Relaxed structures: amorphous Sb30In10Se50Te10

A learned potential made each cell by melting and quenching, and DFT then relaxed it at 0 K.

A cell of the glass, with its volume free (10 In, 30 Sb, 50 Se and 10 Te atoms), relaxed in r2SCAN+rVV10:
100
Lattice="14.6034 0 0 0 14.6034 0 0 0 14.6034" pbc="T T T"
Sb 2.479 13.768 0.141
Sb 9.324 3.71 0.188
Sb 7.333 7.492 0.272
Se 5.039 0.49 0.497
Se 11.334 11.4 0.502
Se 11.69 0.333 0.639
Sb 12.52 9.098 0.898
Se 3.582 11.615 0.971
Sb 5.357 3.808 1.129
Te 12.138 2.817 1.174
In 6.104 12.742 1.425
Te 9.739 6.247 1.594
In 13.427 12.842 1.772
Te 1.842 5.092 1.905
Se 8.645 13.695 1.925
Se 7.093 10.118 2.089
Se 7.408 2.854 2.44
Se 5.414 6.05 2.444
In 9.58 11.142 2.517
Se 0.246 10.602 2.592
Sb 0.133 7.127 2.734
Te 0.773 0.073 2.901
Se 11.408 9.011 3.292
Se 3.743 2.577 3.408
In 7.8 5.307 3.507
Se 12.86 5.559 3.527
Sb 14.386 3.412 3.599
Sb 2.257 11.88 3.717
Te 3.628 9.198 3.892
Se 5.5 13.023 4.127
Sb 10.149 2.103 4.231
Se 12.064 12.975 4.166
In 8.028 13.658 4.467
Sb 3.327 4.899 4.557
Sb 6.395 10.373 4.607
In 13.174 10.575 4.818
Se 9.83 4.538 5.109
Se 9.103 11.34 5.116
Te 7.041 7.406 5.376
Sb 14.029 14.225 5.405
Sb 5.069 1.572 5.534
Se 0.414 7.814 5.466
Te 12.604 2.226 5.668
Se 1.17 3.91 5.809
Se 2.746 0.384 5.997
Se 0.811 11.683 6.035
Se 8.66 0.98 6.056
Sb 2.388 9.239 6.53
Se 5.04 3.911 6.593
Sb 9.519 8.13 6.679
Se 12.47 5.966 7.11
Se 12.237 9.768 7.206
Sb 8.366 4.027 7.606
Se 3.558 7.009 7.578
Sb 0.413 6.135 7.684
Se 11.441 13.729 7.652
Sb 6 9.211 7.958
Se 8.522 9.935 8.299
Sb 2.998 14.092 8.404
Se 9.018 6.368 8.589
Se 10.558 2.882 8.673
Te 5.619 0.494 8.864
Sb 13.343 0.349 9.027
Se 0.518 8.583 8.973
Sb 11.841 11.555 9.008
Se 1.741 1.63 9.241
Sb 11.707 5.222 9.453
Sb 4.764 3.099 9.591
Se 5.025 11.02 9.602
Te 14.444 12.477 9.773
Sb 3.015 8.132 9.919
Se 14.031 4.068 10.002
Se 6.02 7.496 9.954
Se 7.265 3.747 10.159
Se 8.757 14.002 10.405
In 9.223 1.987 10.987
Se 2.804 5.82 11.196
Se 12.125 0.901 11.341
Sb 6.609 9.684 11.305
In 2.181 1.357 11.771
Sb 14.366 7.263 11.8
Se 12.419 9.041 11.869
Se 3.085 13.475 12.155
Se 4.384 2.693 12.252
Se 10.461 4.112 12.308
Sb 5.623 0.122 12.543
In 13.125 3.65 12.471
Sb 9.093 13.503 12.907
Se 1.451 8.814 13.107
In 13.515 0.041 13.347
Se 6.785 12.243 13.332
Se 8.143 1.294 13.426
Te 6.899 5.06 13.423
Se 5.1 8.921 13.368
Se 8.885 9.023 13.372
Sb 3.256 6.993 13.471
Sb 11.033 7.502 13.504
Se 0.506 2.144 13.625
Se 13.676 5.833 13.926
Se 0.068 12.441 13.949

A cell of the glass, with its volume free (10 In, 30 Sb, 50 Se and 10 Te atoms), relaxed in r2SCAN+rVV10:
100
Lattice="14.5722 0 0 0 14.5722 0 0 0 14.5722" pbc="T T T"
Se 4.211 11.388 0.04
Se 11.361 14.047 0.146
In 1.647 10.695 0.184
Se 1.766 0.31 0.277
Se 7.455 5.62 0.614
Se 5.733 1.504 0.724
Sb 8.746 10.468 0.717
Se 7.679 12.762 1.095
In 8.906 3.563 1.233
Sb 9.487 7.028 1.427
Se 1.33 4.887 1.54
Se 13.241 7.611 1.932
Sb 3.915 4.864 2.117
Se 10.979 4.964 2.089
In 1.463 7.534 2.193
Se 8.599 1.33 2.569
Se 7.197 9.497 2.585
In 13.417 10.193 2.643
Sb 1.073 0.865 2.755
Se 4.069 7.328 2.752
Se 1.478 10.215 2.821
Se 14.087 13.254 2.843
Sb 11.557 14.024 2.786
Se 10.978 11.053 2.924
Sb 5.525 11.488 2.942
Se 12.158 2.073 3.219
Sb 6.076 1.568 3.353
Se 2.988 13.935 3.765
Se 6.588 4.116 3.886
Sb 0.402 4.24 4.324
Te 3.119 3.33 4.398
Se 7.008 13.101 4.451
Sb 9.691 5.007 4.731
Se 0.717 6.789 4.798
Sb 10.11 2.037 4.883
Se 10.117 8.338 5.401
Te 4.478 10.079 5.423
Sb 1.388 12.95 5.544
In 11.01 10.873 5.631
Sb 6.431 7.851 5.742
Se 13.577 10.108 5.671
Se 14.457 0.52 5.764
In 12.838 7.458 5.825
Se 10.771 13.437 5.895
Se 11.939 5.007 6.008
Sb 6.017 3.823 6.537
In 5.811 12.321 6.593
Te 4.289 6.392 6.746
Se 7.533 1.556 6.762
Se 8.044 5.44 7.033
Se 0.604 4.235 7.098
Sb 1.618 7.921 7.63
Te 11.687 2.044 7.655
Se 7.242 9.11 7.88
Te 3.257 13.316 7.853
Te 3.328 1.517 8.047
Sb 0.14 1.908 7.956
Sb 9.64 8.097 7.974
Se 13.621 7.487 8.404
Se 10.602 10.484 8.443
Se 7.666 12.79 8.408
Sb 10.975 13.944 8.419
In 13.321 10.151 8.514
Se 1.717 10.392 8.632
Te 13.703 13.066 8.923
Sb 6.712 0.572 9.055
Sb 9.552 3.871 9.276
Se 5.334 3.974 9.584
Se 2.191 6.641 9.85
Sb 4.842 6.645 9.888
Se 11.817 4.938 10.214
Sb 2.174 1.158 10.74
Te 8.829 1.436 10.721
Sb 7.507 11.093 10.96
Se 1.766 3.634 11.122
Se 8.473 5.592 11.105
Sb 1.768 9.463 11.141
Se 4.429 9.553 11.179
Se 13.158 9.804 11.173
In 13.792 3.614 11.524
Sb 13.427 12.298 11.801
Se 12.96 1.165 11.85
Se 6.146 13.056 11.925
Sb 6.475 4.063 11.953
Se 4.361 1.223 12.165
Te 9.876 12.109 12.218
Te 1.708 12.232 12.15
Se 4.793 5.93 12.529
In 10.876 5.24 12.708
Se 7.33 9.443 13.166
Sb 8.142 14.029 13.364
Se 10.049 2.801 13.532
Se 13.349 4.969 13.684
Se 10.462 7.658 13.668
Sb 4.805 9.019 13.764
Sb 13.415 8.205 13.924
Se 1.664 8.118 13.982
Sb 12.417 1.827 14.316
Sb 3.387 2.286 14.333
Se 13.458 10.842 14.552

A cell of the glass, with its volume free (10 In, 30 Sb, 50 Se and 10 Te atoms), relaxed in r2SCAN+rVV10:
100
Lattice="14.5503 0 0 0 14.5503 0 0 0 14.5503" pbc="T T T"
Sb 5.754 4.084 0.485
Sb 0.917 6.521 0.469
Te 2.342 11.584 0.827
Sb 9.624 3.045 0.88
Se 12.906 6.071 1.023
In 11.14 8.278 1.073
Se 13.185 10.162 1.077
Te 9.211 10.499 1.194
Sb 12.491 12.658 1.267
Se 9.202 6.321 1.418
In 7.414 8.243 1.713
Se 10.906 0.921 1.787
Se 3.547 4.521 1.841
Te 4.49 8.489 1.935
Se 7.152 2.359 2.072
Se 3.286 0.551 2.181
Se 14.365 3.118 2.426
Se 6.434 12.61 2.5
Sb 0.682 13.221 2.51
Te 0.757 8.175 3.448
Sb 5.4 0.263 3.649
Sb 8.793 13.087 3.584
Sb 2.211 2.641 3.694
Sb 13.213 6.287 3.651
Sb 12.318 1.935 3.76
Se 11.377 8.179 3.772
In 4.132 6.178 3.91
Se 6.766 5.741 4.107
Sb 5.122 10.184 4.136
Se 10.71 3.996 4.167
Se 7.539 9.269 4.273
In 13.306 10.056 4.346
Se 1.37 11.465 4.336
Se 12.341 12.622 4.339
In 7.321 3.264 4.743
Se 8.201 0.65 5.051
Se 0.684 0.946 5.348
Se 2.138 5.078 5.353
Se 4.751 2.669 5.46
Se 4.316 8.172 5.785
Te 8.637 11.75 6.153
In 1.782 13.24 6.213
Te 4.646 13.232 6.21
In 6.893 7.297 6.328
Se 9.542 7.109 6.72
Sb 11.73 12.277 6.82
Sb 10.75 4.037 6.894
Se 12.583 9.892 6.925
Se 0.945 8.194 6.969
Te 11.634 1.289 7.246
Se 8.297 3.41 7.234
Sb 13.306 6.704 7.199
Sb 5.337 1.147 7.52
In 3 6.252 7.545
Sb 8.665 14.141 7.743
Sb 14.39 1.39 7.894
Se 5.576 5.546 8.077
Se 14.447 4.537 8.174
Se 6.886 9.291 8.214
Te 14.421 13.068 8.272
Se 3.137 10.404 8.522
Sb 9.319 8.551 8.829
Te 2.995 0.902 9.107
Se 6.57 13.301 9.136
Se 12.58 7.407 9.524
Sb 1.135 8.936 9.475
Se 10.064 12.753 9.727
Se 2.453 6.788 10.042
Se 3.067 3.237 10.133
Sb 5.807 7.285 10.074
Se 10.835 4.235 10.185
Se 8.337 6.564 10.287
Sb 13.362 4.948 10.556
Sb 3.994 11.682 10.587
Se 14.021 2.087 11.062
Sb 5.412 3.024 11.258
Sb 8.115 13.417 11.338
Se 12.521 10.81 11.58
Se 1.689 12.544 11.55
Sb 12.234 13.397 11.6
Se 7.743 10.814 11.716
Sb 11.059 2.16 11.752
Se 5.366 5.397 12.114
Se 4.102 9.701 12.263
Te 0.494 8.127 12.76
Se 10.864 7.963 12.872
In 10.14 10.569 13.035
Se 8.666 2.347 13.136
Se 1.245 4.707 13.102
Sb 8.808 6.359 13.18
Se 5.366 13.343 13.231
In 0.14 10.84 13.41
Se 10.35 13.277 13.379
Se 4.651 2.207 13.639
Sb 14.498 2.546 13.619
Se 6.81 7.91 13.606
Se 12.043 3.608 13.68
Sb 5.965 10.755 13.725
Sb 2.846 13.779 13.651
Se 13.985 13.554 13.818

A cell of the glass, with its volume free (10 In, 30 Sb, 50 Se and 10 Te atoms), relaxed in r2SCAN+rVV10:
100
Lattice="14.5542 0 0 0 14.5542 0 0 0 14.5542" pbc="T T T"
In 6.287 0.215 0.336
Te 12.411 10.366 0.377
Se 11.271 0.175 0.469
Se 9.99 4.314 0.553
In 3.74 11.6 1.142
Sb 13.431 13.035 1.091
Se 0.217 1.273 1.455
Sb 12.352 3.843 1.522
Se 6.713 5.944 1.454
Se 3.831 2.967 1.588
In 4.876 7.805 1.564
Se 8.799 12.14 1.788
Sb 0.448 9.333 1.877
Se 7.927 1.478 2.065
Se 13.091 6.3 2.214
Se 4.675 14.02 2.199
Se 5.598 10.196 2.345
Sb 10.057 14.316 2.714
Te 1.383 11.891 2.802
Sb 2.12 1.772 3.155
Te 2.541 7.506 3.171
Te 9.631 7.339 3.402
Sb 11.018 10.489 3.417
Se 11.154 2.797 3.606
Se 12.467 12.722 3.554
Se 0.778 3.885 3.818
Sb 6.546 0.509 4.115
Se 5.077 2.628 4.627
Sb 8.618 4.832 4.628
Sb 12.154 6.806 4.57
Se 13.084 9.263 4.617
Sb 3.481 10.085 4.704
Sb 13.142 1.534 4.984
Sb 7.15 8.538 4.981
Se 6.336 6.039 5.086
Sb 2.445 5.058 5.474
Se 10.091 11.679 5.729
Te 7.46 11.943 5.716
Se 4.484 12.539 5.716
Se 8.392 1.839 5.828
Se 0.518 13.858 5.81
Se 0.371 6.278 6.449
Se 11.524 0.185 6.548
Se 4.987 8.934 6.536
Sb 2.906 0.182 6.566
Se 12.781 3.675 6.573
Se 1.549 10.264 6.728
Sb 6.279 2.965 6.966
Se 9.492 5.223 7.108
Se 8.517 8.328 7.201
Te 2.378 3.005 7.534
Sb 10.851 9.736 7.752
Sb 10.552 2.941 7.9
In 1.633 8.009 8.039
In 13.614 13.951 7.996
Se 5.512 0.8 8.056
In 7.189 10.498 8.23
Sb 3.68 11.527 8.184
In 8.427 14.232 8.159
Se 3.787 6.639 8.452
Sb 14.459 4.021 8.608
Te 13.576 11.244 8.904
Se 2.438 13.697 8.939
Se 9.53 11.198 9.473
Se 14.478 1.423 9.631
Se 10.731 7.722 9.737
Se 5.98 12.413 9.777
Se 0.242 7.132 10.133
Se 6.374 8.655 10.086
Se 7.941 1.97 10.237
Te 11.555 4.223 10.333
Se 5.36 4.264 10.333
Sb 2.873 5.033 10.295
Se 2.877 10.186 10.641
Sb 5.394 1.722 10.899
Te 11.045 14.454 11.032
In 8.817 8.981 11.108
In 12.731 8.215 11.346
Sb 12.781 1.991 11.587
Sb 5.366 10.616 11.628
Te 13.132 10.969 11.743
Sb 2.323 7.251 12.215
Se 8.677 6.327 12.294
Se 2.253 2.322 12.373
In 1.599 11.551 12.534
Sb 8.969 1.41 12.557
Se 7.745 13.641 12.948
Se 0.309 13.802 12.865
Se 12.524 6.435 13.199
Se 3.998 12.809 13.327
Se 6.243 2.386 13.441
Sb 6.358 5.678 13.449
Se 4.876 7.89 13.424
Se 8.413 9.888 13.524
Sb 3.34 4.155 13.902
Sb 9.823 12.065 13.921
Se 1.336 5.743 14.15
Sb 2.199 0.449 14.218
Sb 10.25 6.816 14.392
Se 2.097 9.683 14.376

A cell of the glass, with its volume free (10 In, 30 Sb, 50 Se and 10 Te atoms), relaxed in r2SCAN+rVV10:
100
Lattice="14.544 0 0 0 14.544 0 0 0 14.544" pbc="T T T"
Sb 7.598 14.514 0.109
In 8.268 3.652 0.19
Sb 2.833 1.008 0.34
Sb 5.539 8.247 0.332
Sb 1.094 5.884 0.392
Sb 4.216 12.064 0.493
Se 8.778 6.152 0.649
Se 12.544 11.284 0.566
Se 10.935 3.041 1.085
Sb 9.9 11.715 1.097
Se 0.518 8.333 1.159
Se 10.026 14.289 1.235
Sb 11.206 5.627 1.598
Se 7.662 9.118 1.689
Sb 0.227 12.085 1.817
Se 3.007 5.4 2.032
Se 6.356 12.663 2.143
Se 11.281 8.255 2.211
Se 3.956 9.659 2.169
Se 7.262 2.474 2.268
Se 0.788 2.075 2.396
Se 13.627 5.258 2.904
Sb 4.957 0.38 3.351
In 9.597 2.707 3.419
Se 13.14 13.489 3.355
In 13.548 7.892 3.481
Sb 6.182 10.15 3.499
Se 9.935 11.171 3.679
Sb 1.597 4.055 3.866
Te 2.817 13.152 3.965
Se 9.997 5.309 4.086
Se 5.218 7.219 4.408
In 0.593 0.376 4.495
Se 0.228 10.012 4.473
Sb 2.778 8.197 4.586
Sb 9.089 13.47 4.577
Te 4.227 3.034 4.739
Se 11.499 1.685 4.975
Sb 12.883 11.63 5.402
Sb 12.116 4.755 5.614
Se 7.971 1.904 5.72
Te 8.877 8.831 5.935
Se 12.383 7.392 6.004
Se 7.111 12.365 5.955
Sb 6.027 0.149 6.193
Se 0.401 2.362 6.195
Se 7.427 5.122 6.368
Se 1.848 6.407 6.373
Te 3.989 10.069 6.382
Sb 4.955 5.81 6.624
Se 0.127 13.026 6.635
Se 10.532 13.253 6.764
In 2.811 2.109 7.052
Sb 10.181 1.828 7.245
Se 3.352 14.1 7.529
In 9.886 10.816 7.594
Se 10.498 4.42 7.72
Sb 14.487 7.656 7.67
Sb 8.288 6.957 7.978
Se 12.437 10.659 8.411
Te 5.616 7.834 8.635
Sb 2.245 10.861 8.565
Se 13.001 1.45 8.652
Te 13.86 5.139 8.819
In 13.114 13.277 8.843
Te 3.795 3.659 9.185
Te 7.061 0.459 9.331
Se 2.393 8.459 9.657
Se 8.538 10.689 9.861
Te 4.645 11.494 9.912
Sb 4.267 14.254 9.986
Se 10.837 7.638 10.053
Se 7.536 4.424 10.395
Se 0.744 12.997 10.354
Sb 1.515 4.82 10.484
Sb 11.386 1.785 10.64
In 8.655 13.174 10.78
Sb 10.995 10.008 10.962
Se 11.247 13.707 11.002
Sb 0.824 2.073 11.18
Sb 5.639 5.961 11.391
Sb 6.292 2.524 11.724
Se 13.73 9.165 11.9
In 1.83 8.901 12.185
Se 7.094 7.852 12.313
Se 13.115 2.418 12.448
Sb 14.126 11.987 12.435
Sb 9.726 6.68 12.486
Se 8.607 1.799 12.812
Se 7.913 12.42 13.128
Se 2.298 2.913 13.195
Se 2.973 6.877 13.3
Se 10.056 9.115 13.381
Se 5.241 10.345 13.38
Se 1.845 11.194 13.421
Se 4.629 14.199 13.353
Se 5.746 4.278 13.663
Se 12.273 5.997 13.7
In 12.69 8.588 14.368
Te 0.247 14.312 14.501

A cell of the glass, with its volume free (10 In, 30 Sb, 50 Se and 10 Te atoms), relaxed in r2SCAN+rVV10:
100
Lattice="14.6289 0 0 0 14.6289 0 0 0 14.6289" pbc="T T T"
Sb 8.427 1.181 0.049
Sb 3.964 12.726 0.191
Sb 5.943 3.94 0.421
Te 5.339 9.645 0.495
Se 2.086 3.421 1.126
In 0.206 11.917 1.258
Te 5.336 0.863 1.634
In 0.368 1.512 1.622
Se 8.238 3.284 1.625
Se 0.672 9.188 1.778
Sb 1.006 5.602 2.05
Se 11.343 8.822 1.98
Se 10.331 14.31 1.993
Te 3.666 6.718 2.149
Se 12.878 3.055 2.237
Se 7.303 12.043 2.186
Se 2.536 12.58 2.358
Sb 11.302 6.443 2.928
Sb 8.157 9.685 3.013
Sb 2.936 9.412 3.166
Sb 10.74 1.868 3.391
Se 13.29 12.074 3.47
Sb 5.802 13.264 3.954
Se 0.81 0.732 4.079
Sb 3.189 2.551 4.082
Se 8.94 6.717 4.146
In 12.4 9.659 4.311
Se 7.661 0.398 4.426
In 14.171 2.983 4.649
Se 6.074 9.299 4.597
Te 5.668 4.199 4.709
Se 12.981 7.113 4.739
Se 1.627 4.513 4.926
Se 9.742 10.559 4.923
Se 1.805 7.945 4.998
Se 11.526 14.62 5.107
In 9.087 13.075 5.589
In 14.601 12.449 5.685
Se 2.479 11.569 5.815
Te 11.831 3.622 6.017
Sb 4.815 6.613 5.979
Sb 9.143 5.487 6.403
Se 3.426 1.405 6.46
Se 6.577 12.416 6.519
Se 13.548 10.266 6.845
Sb 7.142 9.812 6.941
Sb 5.872 2.03 6.961
Sb 1.502 9.511 7.098
Se 7.071 6.86 7.411
Se 0.016 14.343 7.482
Sb 11.491 0.858 7.589
Se 8.932 1.676 7.589
Se 10.573 7.023 7.919
Te 10.708 12.692 7.918
Sb 12.825 5.696 8.131
Se 3.329 6.117 8.142
Se 4.849 9.626 8.238
Sb 2.321 13.484 8.371
Te 1.539 3.46 8.965
Se 5.961 3.864 8.992
Se 5.409 0.356 9.117
Sb 7.949 14.166 9.057
Se 12.127 3.513 9.418
Se 1.236 11.454 9.574
Sb 5.03 7.403 9.667
In 8.278 2.989 10.007
Sb 14.535 1.562 10.308
In 4.003 2.454 10.341
Se 13.23 6.774 10.671
Se 9.206 5.296 10.829
Te 2.308 0.176 11.098
Se 8.942 0.707 11.145
Te 11.27 9.634 11.082
Se 3.048 8.364 11.168
In 3.251 10.993 11.168
Sb 9.776 12.14 11.19
Se 12.134 13.352 11.313
Se 5.395 12.372 11.422
Sb 1.5 5.121 11.475
Sb 12.011 4.773 11.738
Se 7.932 8.755 11.666
Sb 13.522 11.207 12.088
Se 3.874 4.32 12.198
Te 14.54 3.1 12.684
In 6.749 10.75 12.901
Se 6.811 2.627 12.952
Sb 8.943 4.789 13.434
Sb 9.817 8.996 13.492
Se 2.003 11.603 13.477
Se 8.91 12.189 13.671
Se 10.877 1.976 13.758
Se 10.833 6.65 13.873
Sb 3.812 7.558 13.93
Sb 1.121 8.693 13.877
Se 0.299 6.196 14.135
Se 6.928 6.232 14.165
Sb 11.626 14.116 14.292
Se 12.679 11.043 14.497
Se 14.306 14.35 14.527
Se 3.402 0.667 14.553
